Relaxed structures from a DFT study of N on O's site in amorphous In-Zn oxide (In:Zn = 5:1)

They can include metastable forms and reference structures, such as a clean host or a free molecule. Learned potentials proposed many of the starting structures, and made any amorphous part.

A periodic cell (In60NO101Zn12, charge -1), relaxed in HSE06:
174
Lattice="13.2354 0 0 0 13.2354 0 0 0 13.2354" pbc="T T T"
O 10.928 2.98 0.146
O 3.487 4.3 0.102
In 6.762 6.16 0.318
Zn -0.001 6.28 0.349
O 0.708 11.746 0.383
In 7.587 13.095 0.589
O 8.313 1.813 0.681
In 12.9 3.025 0.758
O 4.848 6.975 0.825
O 11.327 10.47 0.844
O 9.082 8.648 0.872
O 5.597 12.821 1.032
O 6.696 4.099 1.098
N 1.713 6.31 1.145
In 4.275 9.03 1.082
O 0.185 1.011 1.234
O 11.212 6.208 1.186
In 11.178 8.432 1.261
O 3.648 10.949 1.333
Zn 4.875 3.529 1.382
In 12.091 12.393 1.408
O 3.526 2.038 1.53
O 6.342 9.498 1.794
Zn 2.42 4.685 1.879
O 1.179 9.525 1.881
In 1.828 11.463 2.164
O 0.967 3.532 2.352
O 7.955 12.14 2.44
O 10.638 0.11 2.484
In 7.819 2.944 2.452
O 6.977 6.643 2.489
In 4.574 0.597 2.639
In 8.084 8.4 2.605
In 1.381 7.62 2.705
In 1.685 1.604 2.806
O 11.509 3.587 2.818
O 4.17 4.703 2.852
In 10.522 5.506 2.998
In 4.956 6.565 3.023
O 12.334 8.046 3.061
O 3.567 8.113 3.086
O 2.66 13.033 3.084
In 6.362 11.081 3.225
O 13.173 11.809 3.245
O 5.95 2.216 3.347
O 8.739 4.544 3.415
In 10.849 1.802 3.641
O 9.468 7.289 3.787
O 8.748 1.735 3.901
In 9.513 12.237 3.862
O 13.068 1.673 4.049
O 10.516 10.431 4.037
In 12.604 9.928 4.065
O 7.729 9.623 4.249
In 13.074 3.865 4.26
O 0.988 5.75 4.334
O 5.494 12.764 4.274
O 3.051 2.126 4.375
Zn 4.35 3.487 4.362
In 7.875 6.013 4.595
O 1.175 8.649 4.623
O 5.03 10.084 4.589
In 7.011 0.978 4.81
O 11.46 5.389 4.888
In 3.167 9.118 4.939
O 5.906 6.681 5
In 12.895 13.054 5.013
In 12.728 7.051 5.143
O 10.842 0.222 5.209
In 9.62 9.041 5.318
O 8.079 12.5 5.421
In 6.316 8.691 5.647
O 3.81 4.784 5.722
O 11.648 8.65 5.828
O 13.075 11.077 5.862
Zn 4.964 11.537 5.966
Zn 2.251 1.931 6.067
O 11.19 2.94 6.208
O 0.845 3.463 6.195
In 1.852 5.311 6.234
O 8.22 7.731 6.154
O 1.224 0.323 6.282
Zn 10.195 4.589 6.282
O 6.439 2.275 6.36
O 8.162 4.931 6.396
O 4.118 8.063 6.484
O 3.135 10.627 6.488
In 10.223 1.221 6.959
In 4.804 6.087 6.956
O 0.235 6.453 7.029
O 6.592 10.112 7.062
In 1.535 11.753 7.101
O 9.831 10.311 7.248
In 8.003 11.639 7.344
In 11.974 10.027 7.378
O 5.512 12.543 7.543
In 5.25 1.307 7.713
O 3.332 1.994 7.74
In 12.769 2.821 7.748
O 12.053 0.865 7.946
In 7.229 3.615 7.855
O 10.287 5.757 7.902
In 8.325 6.643 7.897
Zn 3.647 9.251 7.949
O 8.95 0.084 8.093
O 2.859 5.715 8.058
O 9.192 2.839 8.253
O 6.13 7.122 8.275
O 5.257 4.471 8.485
O 0.04 11.217 8.509
In 12.109 6.407 8.579
O 11.527 8.559 8.891
Zn 6.696 9.191 8.854
O 2.736 12.275 8.884
O 1.165 2.743 9.144
In 3.259 3.794 9.063
O 6.573 1.891 9.244
Zn 4.708 11.774 9.212
O 12.104 4.193 9.273
O 7.867 5.132 9.315
O 4.916 9.833 9.34
O 8.393 8.096 9.426
O 2.327 8.938 9.374
In 9.692 9.769 9.389
O 7.836 10.86 9.414
In 2.186 0.95 9.549
In 9.9 4.328 9.639
In 8.655 1.364 9.738
In 2.155 6.852 9.67
In 11.866 13.02 9.721
In 5.884 5.916 10.024
In 1.393 10.954 10.099
O 0.139 6.802 10.178
O 10.706 11.404 10.244
O 10.682 1.315 10.427
O 3.676 2.16 10.388
O 0.589 13.117 10.545
O 2.259 4.934 10.641
Zn 5.52 1.248 10.826
In 0.423 3.958 10.824
O 4.073 6.985 10.774
O 10.538 5.991 10.864
Zn 7.377 11.981 10.897
O 5.446 12.527 10.867
In 12.172 8.341 10.966
In 3.958 9.136 11.081
O 8.928 3.145 11.214
O 0 10.057 11.301
In 8.921 7.239 11.391
O 10.174 8.989 11.44
O 8.082 0.463 11.566
O 2.788 10.841 11.597
O 6.1 5.053 11.821
O 7.068 7.787 12.106
O 1.042 2.462 12.262
In 10.418 11.04 12.304
O 2.977 0.334 12.381
In 9.989 1.438 12.419
In 7.215 3.342 12.389
O 5.541 2.149 12.49
O 5.29 10.003 12.509
In 0.925 0.312 12.587
In 3.358 2.385 12.554
O 12.738 4.716 12.553
O 8.248 11.311 12.644
In 4.277 11.962 12.742
In 10.595 4.936 12.779
In 3.245 6.284 12.774
O 2.801 8.422 12.762
O 11.159 12.964 12.797
O 8.691 5.668 12.876
O 12.674 8.059 13.006
In 1.047 9.65 13.035
In 7.273 9.566 13.113
